Relaxed point defects in Al2SnO4 (Ama2)

Each is one defect in a periodic cell, named by the atoms that it adds and removes. Nearby atoms may have rearranged, and its site needn't be the most stable one. Unless it was free, the lattice is the bulk crystal's, which may come from another functional.

One interstitial Co atom (Al16CoO32Sn8, atomic moments summing to 1.1 μB), loosely relaxed in r2SCAN:
57
Lattice="8.3098 0 -5.0338 -8.3098 0 -5.0338 0 9.4021 -5.0338" pbc="T T T"
O 0.016 9.4 -14.555
Sn -2.063 8.934 -12.68
Al 0.502 6.308 -12.526
O 0.016 4.693 -12.137
O 2.147 6.387 -11.882
O -3.601 7.526 -11.821
O -0.517 7.557 -11.79
Sn -2.482 4.461 -10.293
Sn 2.51 4.895 -10.334
Al -3.72 7.816 -10.085
Al 4.615 7.786 -10.068
Al 0.474 1.589 -10.038
Al -0.464 7.802 -10.042
Co 0.018 4.702 -9.93
O 4.146 9.376 -9.583
O -0.005 9.391 -9.521
O 2.111 1.704 -9.355
O -2.103 7.686 -9.362
O -3.598 2.795 -9.301
O 3.632 6.54 -9.298
O -4.737 6.6 -9.324
O 6.244 7.68 -9.349
O -0.426 2.854 -9.238
O 0.435 6.541 -9.237
Sn 2.071 0.438 -7.642
Al -3.672 3.072 -7.568
Al 4.587 3.053 -7.577
Al -4.565 6.334 -7.6
Al 3.695 6.299 -7.559
Sn -2.056 8.941 -7.641
Al -0.42 3.085 -7.505
Al 0.438 6.303 -7.507
O -4.138 4.701 -7.164
O 4.168 4.682 -7.106
O 0.004 4.695 -6.971
O 3.587 1.844 -6.776
O -4.694 1.863 -6.782
O -2.061 2.969 -6.829
O 6.187 2.998 -6.834
O 2.079 6.416 -6.834
O -3.568 7.532 -6.779
O 0.553 1.83 -6.731
O -0.535 7.558 -6.733
Sn -2.013 4.218 -5.101
Sn 2.031 5.176 -5.102
Al -4.58 1.587 -5.044
Al 0.441 1.584 -4.99
Al 3.704 1.572 -5.034
Al -0.427 7.804 -4.992
O -4.149 -0.001 -4.55
O 2.08 1.708 -4.309
O -3.566 2.802 -4.272
O -0.553 2.826 -4.216
O 0.566 6.562 -4.219
Sn 2.075 0.45 -2.606
Al -0.482 3.082 -2.456
O 0.533 1.832 -1.719

One interstitial Co atom (Al16CoO32Sn8, charge +2, atomic moments summing to 2.9 μB), loosely relaxed in r2SCAN:
57
Lattice="8.3098 0 -5.0338 -8.3098 0 -5.0338 0 9.4021 -5.0338" pbc="T T T"
O 0.313 9.313 -14.652
Sn -2.164 8.929 -12.676
Al 0.431 6.373 -12.586
O 0.249 4.74 -11.985
O 2.079 6.625 -11.916
O -3.588 7.402 -11.833
O -0.57 7.601 -11.832
Sn 2.08 5.272 -10.365
Al 0.47 1.571 -10.06
Al -3.773 7.785 -10.103
Al -0.472 7.861 -10.085
Al 4.628 7.864 -10.085
Sn -2.04 4.199 -10.017
O -4.467 9.312 -9.622
O 0.541 6.6 -9.369
O 3.616 6.601 -9.37
O -2.131 7.788 -9.416
O 6.286 7.789 -9.417
O -0.662 2.668 -9.268
O -4.678 6.493 -9.302
O 2.079 1.958 -9.224
O -3.651 2.921 -9.243
Co 2.079 3.783 -8.29
Sn 2.079 0.313 -7.69
Al 0.493 6.27 -7.641
Al 3.664 6.269 -7.642
Al -4.583 6.374 -7.553
Sn -1.989 8.93 -7.643
Al -0.529 2.968 -7.529
Al 4.688 2.968 -7.531
Al -3.815 3.181 -7.492
O 0.378 4.487 -7.437
O 3.78 4.486 -7.438
O -4.401 4.741 -6.951
O -2.129 3.176 -6.841
O 6.287 3.175 -6.841
O 2.079 6.428 -6.848
O -0.564 7.404 -6.799
O -3.584 7.603 -6.798
O 0.476 1.783 -6.734
O 3.681 1.784 -6.735
O -4.722 1.873 -6.744
Sn 2.079 5.182 -5.072
Al -0.38 7.786 -5.068
Al -4.623 1.571 -5.028
Al 0.442 1.613 -4.979
Al 3.714 1.615 -4.98
Sn -2.112 4.199 -4.982
O -0.012 0.024 -4.444
O 4.168 0.026 -4.445
O 2.078 1.743 -4.307
O 0.526 6.494 -4.268
O -3.491 2.668 -4.237
O -0.503 2.92 -4.209
Sn 2.079 0.414 -2.647
Al -0.337 3.18 -2.458
O 0.569 1.872 -1.709

One interstitial Co atom (Al16CoO32Sn8, charge +4, atomic moments summing to 2.8 μB), loosely relaxed in r2SCAN:
57
Lattice="8.3098 0 -5.0338 -8.3098 0 -5.0338 0 9.4021 -5.0338" pbc="T T T"
O 0.386 9.285 -14.666
Al 0.427 6.371 -12.524
Sn -2.137 8.904 -12.549
O 0.393 4.708 -11.86
O 2.078 6.688 -11.877
O -3.572 7.341 -11.79
O -0.544 7.613 -11.749
Sn 2.078 5.341 -10.351
Al 0.473 1.543 -10.118
Al -3.74 7.775 -10.06
Sn -2.041 4.211 -10.041
Al -0.384 7.906 -10.003
Al 4.54 7.905 -10.003
O -4.54 9.283 -9.634
O -2.07 7.917 -9.391
O 6.227 7.916 -9.391
O 2.079 2.014 -9.315
O -0.677 2.637 -9.349
O -3.662 2.946 -9.261
O 0.594 6.565 -9.338
O 3.563 6.562 -9.338
O -4.618 6.473 -9.232
Co 2.076 3.717 -8.305
Sn 2.081 0.202 -7.847
Al -0.57 2.935 -7.601
Al 4.726 2.934 -7.602
Al 0.5 6.225 -7.595
Al 3.657 6.223 -7.595
Al -3.86 3.187 -7.506
O 0.425 4.427 -7.531
O 3.729 4.425 -7.532
Al -4.581 6.37 -7.49
Sn -2.018 8.903 -7.514
O -2.161 3.24 -6.906
O 6.318 3.241 -6.907
O 0.399 1.738 -6.786
O 3.762 1.734 -6.786
O -4.758 1.798 -6.827
O -4.547 4.707 -6.827
O 2.078 6.438 -6.799
O -0.58 7.343 -6.755
O -3.609 7.612 -6.715
Al -4.625 1.542 -5.084
Al 0.452 1.672 -5.044
Al 3.707 1.67 -5.044
Sn -2.111 4.21 -5.008
Sn 2.077 5.204 -5.013
Al -0.413 7.777 -5.026
O 0.303 0.025 -4.354
O 3.854 0.024 -4.354
O 2.08 1.948 -4.365
O -3.475 2.635 -4.315
O -0.488 2.948 -4.228
O 0.465 6.476 -4.198
Sn 2.079 0.548 -2.871
Al -0.293 3.187 -2.473
O 0.606 1.799 -1.794
